Relaxed structures: Fm-3m ScSb(100) on Im-3m Nb(100)

5 cells of ScSb(100) on 8 of Nb(100), with [031] along [01-1]; the film is strained by +0.4% and +0.4% in the plane and +0.1% along its normal. The learned potential PET-MAD placed the film on the substrate, for up to three pairs of terminations. DFT then relaxed up to 6 Å on each side of the interface, with the rest of the substrate held and the rest of the film rigid, and the same atoms of each slab alone.

The interface (56 Nb, 20 Sb and 20 Sc atoms), relaxed in r2SCAN+rVV10:
96
Lattice="6.5885 6.5885 0 -6.5885 6.5885 0 0 0 34.56" pbc="T T F"
Nb -0.003 3.288 6.745
Nb -3.298 6.582 6.745
Nb -0.003 6.582 6.745
Nb 3.291 6.582 6.745
Nb -3.298 9.877 6.745
Nb -0.004 9.877 6.745
Nb 3.291 9.877 6.745
Nb -0.004 13.171 6.745
Nb 1.646 1.645 8.21
Nb -1.649 4.939 8.21
Nb 1.646 4.939 8.21
Nb 4.94 4.939 8.21
Nb -1.649 8.233 8.21
Nb 1.646 8.233 8.21
Nb 4.94 8.233 8.21
Nb 1.646 11.527 8.21
Nb 0.001 0.001 9.871
Nb -3.294 3.295 9.871
Nb 0 3.295 9.871
Nb 3.295 3.295 9.871
Nb -3.294 6.589 9.871
Nb 0 6.589 9.871
Nb 3.295 6.589 9.871
Nb 0 9.883 9.871
Nb -1.647 1.647 11.534
Nb 1.647 1.647 11.534
Nb -4.941 4.941 11.534
Nb -1.647 4.941 11.534
Nb 1.647 4.941 11.534
Nb 4.941 4.941 11.534
Nb -1.647 8.236 11.534
Nb 1.647 8.236 11.534
Nb 3.256 3.309 13.143
Nb -0.014 3.243 13.151
Nb -6.546 6.568 13.167
Nb -3.284 6.62 13.154
Nb 0.039 6.561 13.164
Nb 3.323 6.635 13.161
Nb -0.029 9.846 13.169
Nb 3.249 9.911 13.163
Nb 1.651 4.902 14.734
Nb -1.677 8.235 14.745
Nb -1.617 1.634 14.765
Nb -4.927 4.955 14.784
Nb -1.649 4.956 14.806
Nb -1.625 11.486 14.824
Nb -4.946 8.228 14.927
Nb 1.643 8.242 14.911
Nb 3.557 6.582 16.331
Nb -3.315 3.546 16.382
Nb 0.153 6.317 16.406
Nb -0.345 3.023 16.547
Nb -0.264 9.623 16.49
Nb 0.294 12.814 16.549
Nb 2.966 3.636 16.551
Nb -2.936 6.937 16.553
Sb 1.632 1.669 18.312
Sc 1.7 8.288 18.822
Sb -2.228 3.047 18.92
Sb 2.96 5.595 18.89
Sb -1.027 7.021 18.857
Sb 0.327 10.975 18.887
Sc 0.368 4.378 19.09
Sc -3.651 5.62 19.08
Sc 5.552 7.015 19.068
Sc -2.292 9.596 19.101
Sb 1.655 8.298 21.819
Sc 1.65 1.704 21.862
Sc -2.299 3.024 21.865
Sb 0.345 4.336 21.934
Sb -3.622 5.675 21.93
Sc 2.967 5.665 21.86
Sc -0.978 6.988 21.853
Sb 5.617 6.984 21.925
Sb -2.312 9.605 21.939
Sc 0.34 10.932 21.855
Sb 1.653 1.708 24.764
Sb -2.301 3.026 24.764
Sb 2.97 5.661 24.764
Sb -0.983 6.979 24.764
Sb 0.335 10.932 24.764
Sc 0.337 4.342 24.853
Sc -3.616 5.66 24.853
Sc 5.608 6.978 24.853
Sc 1.655 8.295 24.853
Sc -2.298 9.613 24.853
Sc 1.651 1.713 27.589
Sc -2.302 3.031 27.589
Sc 2.969 5.666 27.589
Sc -0.984 6.984 27.589
Sc 0.334 10.937 27.589
Sb 0.336 4.346 27.882
Sb -3.618 5.663 27.882
Sb 5.606 6.981 27.882
Sb 1.653 8.299 27.882
Sb -2.3 9.617 27.882

The strained slab of Fm-3m ScSb(100) alone (20 Sb and 20 Sc atoms), relaxed in r2SCAN+rVV10:
40
Lattice="6.5885 6.5885 0 -6.5885 6.5885 0 0 0 22.4" pbc="T T F"
Sb 1.651 1.728 6.683
Sb -2.302 3.045 6.683
Sb 2.969 5.681 6.683
Sb -0.985 6.998 6.683
Sb 0.333 10.952 6.683
Sc 0.333 4.363 6.948
Sc -3.62 5.681 6.948
Sc 5.604 6.999 6.948
Sc 1.651 8.316 6.948
Sc -2.302 9.634 6.948
Sc 1.651 1.724 9.675
Sc -2.302 3.042 9.675
Sc 2.969 5.677 9.675
Sc -0.984 6.995 9.675
Sc 0.334 10.948 9.675
Sb 0.334 4.36 9.792
Sb -3.619 5.678 9.792
Sb 5.605 6.995 9.792
Sb 1.651 8.313 9.792
Sb -2.302 9.631 9.792
Sb 1.652 1.72 12.626
Sb -2.301 3.037 12.626
Sb 2.969 5.673 12.626
Sb -0.984 6.99 12.626
Sb 0.334 10.943 12.626
Sc 0.337 4.354 12.715
Sc -3.616 5.671 12.715
Sc 5.607 6.989 12.715
Sc 1.654 8.307 12.715
Sc -2.299 9.625 12.715
Sc 1.651 1.725 15.451
Sc -2.303 3.042 15.451
Sc 2.968 5.678 15.451
Sc -0.985 6.995 15.451
Sc 0.333 10.948 15.451
Sb 0.335 4.357 15.744
Sb -3.618 5.675 15.744
Sb 5.606 6.993 15.744
Sb 1.653 8.31 15.744
Sb -2.301 9.628 15.744
